Relaxed surfaces of GeMoVBi3O12 (Fdd2)

Miller indices refer to the conventional cell with roughly a = 10.4 Å, b = 6.5 Å, c = 31.3 Å. A slab's termination, or an adsorbate's site, needn't be the most stable one. Unless it was free, the lattice is the bulk crystal's, which may come from another functional.

A (103) slab (18 Bi, 6 Ge, 6 Mo, 72 O and 6 V atoms), relaxed in r2SCAN with the first 36 atoms held:
108
Lattice="6.6156 0 0 0 22.0482 0 0 0 24.7157" pbc="T T F"
O 4.457 3.475 11.033
O 4.347 10.845 10.96
O 3.813 14.5 11.033
O 3.922 21.87 10.96
O 3.762 7.079 11.084
O 4.508 18.103 11.084
Bi 1.654 6.949 12.173
Bi 0 17.973 12.173
O 2.118 4.777 12.336
O 5.912 8.54 12.302
O 6.152 15.801 12.336
O 2.357 19.564 12.302
O 6.14 1.14 12.397
O 2.159 2.146 12.432
Ge 3.308 3.47 12.36
O 6.162 5.867 12.358
V 4.962 7.168 12.381
Mo 3.308 10.824 12.363
O 2.129 12.164 12.397
O 6.111 13.17 12.432
Ge 4.962 14.495 12.36
O 2.108 16.891 12.358
V 3.308 18.192 12.381
Mo 4.962 21.848 12.363
Bi 0 3.609 12.492
O 2.268 9.423 12.456
Bi 0 11.013 12.544
Bi 1.654 14.633 12.492
O 6.001 20.447 12.456
Bi 1.654 22.037 12.544
O 4.498 3.513 13.666
O 4.486 10.925 13.701
O 3.772 14.537 13.666
O 3.783 21.95 13.701
O 4.011 7.158 13.756
O 4.258 18.182 13.756
O 0.622 3.386 7.211
O 1.032 14.41 7.211
O 1.233 7.035 7.469
O 0.6 10.591 7.451
O 0.421 18.059 7.469
O 1.053 21.615 7.451
Mo 1.614 3.331 8.605
Mo 0.04 14.355 8.605
O 5.718 1.097 8.738
O 2.673 1.926 8.651
O 2.815 4.665 8.667
Ge 0.003 6.963 8.682
Bi 3.042 7.171 8.696
Bi 5.329 10.431 8.716
V 1.685 10.703 8.743
O 2.552 12.121 8.738
O 5.596 12.95 8.651
O 5.454 15.689 8.667
Ge 1.651 17.987 8.682
Bi 5.227 18.196 8.696
Bi 2.94 21.455 8.716
V 6.584 21.727 8.743
O 5.52 5.619 8.781
O 5.506 8.311 8.77
O 2.846 9.397 8.794
O 2.749 16.643 8.781
O 2.764 19.335 8.77
O 5.423 20.421 8.794
Bi 4.99 3.535 8.936
Bi 3.28 14.559 8.936
O 0.426 3.412 9.979
O 1.232 6.993 10.042
O 1.228 14.436 9.979
O 0.422 18.017 10.042
O 0.484 10.652 10.065
O 1.17 21.676 10.065
O 0.38 3.576 14.711
O 0.453 11.016 14.729
O 1.274 14.6 14.711
O 1.201 22.04 14.729
O 1.23 7.287 14.767
O 0.424 18.311 14.767
Bi 5.006 3.36 15.828
Bi 3.263 14.384 15.828
O 5.387 1.249 15.89
Bi 3.218 7.428 15.853
O 2.763 9.548 15.899
O 2.883 12.273 15.89
Bi 5.051 18.452 15.853
O 5.506 20.572 15.899
O 2.786 2.325 15.989
V 1.6 3.65 16.029
O 2.562 5.037 15.989
Ge 1.752 10.953 16.029
O 5.484 13.349 15.989
V 0.054 14.674 16.029
O 5.708 16.061 15.989
Ge 6.518 21.977 16.029
O 5.559 5.896 16.15
Mo 0.035 7.27 16.144
O 5.502 8.639 16.09
O 2.711 16.92 16.15
Mo 1.619 18.294 16.144
O 2.768 19.663 16.09
Bi 2.902 0.09 16.168
Bi 5.368 11.115 16.168
O 1.079 0.006 17.308
O 0.6 3.583 17.314
O 0.575 11.03 17.308
O 1.054 14.607 17.314
O 1.084 7.33 17.51
O 0.57 18.354 17.51

A (113) slab (18 Bi, 6 Ge, 6 Mo, 72 O and 6 V atoms), relaxed in r2SCAN with the first 36 atoms held:
108
Lattice="6.0485 0 0 0.6216 18.01 0 0 0 28.3418" pbc="T T F"
Bi 3.646 5.933 12.204
Bi 1.837 12.346 12.417
Bi 5.455 0.406 12.452
O 2.548 4.049 12.658
O 0.73 10.105 12.707
O 3.469 13.958 12.665
O 0.994 1.925 12.752
O 5.237 7.837 12.85
O 5.181 16.021 12.813
O 5.534 4.757 13.04
O 3.825 10.778 13.044
O 2.132 16.724 13.077
O 2.054 7.555 13.393
O 3.867 1.524 13.523
Ge 2.431 2.532 13.557
Mo 0.622 8.54 13.56
O 6.253 13.474 13.595
V 4.861 14.567 13.572
O 5.866 0.008 14.808
V 5.455 4.923 14.801
Ge 3.646 10.898 14.786
O 2.227 11.952 14.777
Mo 1.837 16.906 14.788
O 4.096 5.871 15.015
O 4.541 14.781 15.198
O 2.313 2.667 15.316
O 0.513 8.741 15.331
O 0.765 5.643 15.454
O 1.541 15.401 15.623
O 5.375 3.387 15.676
O 3.466 9.404 15.688
O 5.065 11.496 15.654
O 3.234 17.561 15.687
Bi 0.622 13.021 15.89
Bi 4.24 1.425 16.103
Bi 2.431 7.495 16.138
Bi 1.742 2.939 7.697
O 3.377 12.61 7.703
Bi 4.686 14.82 7.699
Bi 6.091 8.369 7.784
O 1.645 10.336 7.843
O 3.477 4.186 7.876
O 5.035 6.561 7.873
O 6.101 16.445 7.864
O 1.219 0.652 7.998
O 4.167 1.191 8.171
O 6.273 13.424 8.18
O 2.006 7.245 8.251
O 4.477 10 8.357
Mo 3.071 11.095 8.493
Ge 4.772 5.036 8.644
O 0.234 4.062 8.677
O 2.772 16.051 8.663
V 1.407 17.163 8.653
Mo 3.718 1.417 9.797
O 2.242 2.515 9.783
V 1.858 7.449 9.914
O 0.385 8.441 9.927
Ge 6.111 13.454 9.908
O 4.67 14.54 9.855
O 2.983 11.305 10.304
O 1.132 17.296 10.327
O 4.695 5.143 10.424
O 3.187 8.185 10.608
O 4.106 17.917 10.665
O 5.065 2.1 10.771
O 1.73 5.938 10.798
O 5.896 11.978 10.825
O 1.431 14.078 10.819
Bi 2.979 15.68 10.942
Bi 0.59 3.95 11.189
Bi 4.778 10.116 11.203
Bi 1.222 3.407 17.062
Bi 5.508 9.724 17.306
Bi 3.814 15.718 17.305
O 0.16 1.499 17.502
O 1.036 11.39 17.56
O 5.308 17.351 17.566
O 4.285 7.582 17.707
O 2.693 13.507 17.706
O 2.757 5.336 17.756
O 1.323 8.263 17.928
O 3.139 2.276 17.957
O 5.67 14.233 18.036
Ge 0.005 0.007 18.427
O 5.647 4.977 18.521
O 3.846 10.935 18.494
V 2.41 12.03 18.455
O 2.127 16.998 18.478
Mo 4.144 6.021 18.575
V 3.052 2.448 19.706
Ge 1.152 8.316 19.7
O 5.748 9.373 19.698
O 1.639 3.472 19.839
Mo 5.471 14.382 19.809
O 4.058 15.498 19.818
O 2.13 12.156 20.067
O 5.955 0.141 20.161
O 4.395 3.222 20.322
O 3.868 6.199 20.26
O 2.807 0.955 20.448
O 0.812 6.772 20.414
O 2.518 9.037 20.492
Bi 6.182 4.771 20.642
Bi 4.034 10.479 20.576
O 5.092 12.859 20.556
O 0.808 15.146 20.584
Bi 2.286 17.034 20.64
